Relaxed crystal structures

Cu8As (I4/mmm), relaxed in r2SCAN:
{"group": "I4/mmm", "cell": {"a": 7.694, "c": 3.646}, "sites": [["Cu", "8h", 0.3304, 0.3304, 0], ["Cu", "8i", 0.3368, 0, 0], ["As", "2a", 0, 0, 0]]}

Zr8Al (I4/mmm), relaxed in r2SCAN:
{"group": "I4/mmm", "cell": {"a": 9.642, "c": 4.327}, "sites": [["Zr", "8h", 0.3383, 0.3383, 0], ["Zr", "8i", 0.3308, 0, 0], ["Al", "2a", 0, 0, 0]]}

Ag8Cd (I4/mmm), relaxed in r2SCAN:
{"group": "I4/mmm", "cell": {"a": 8.741, "c": 4.133}, "sites": [["Cd", "2a", 0, 0, 0], ["Ag", "8h", 0.3322, 0.3322, 0], ["Ag", "8i", 0.3347, 0, 0]]}
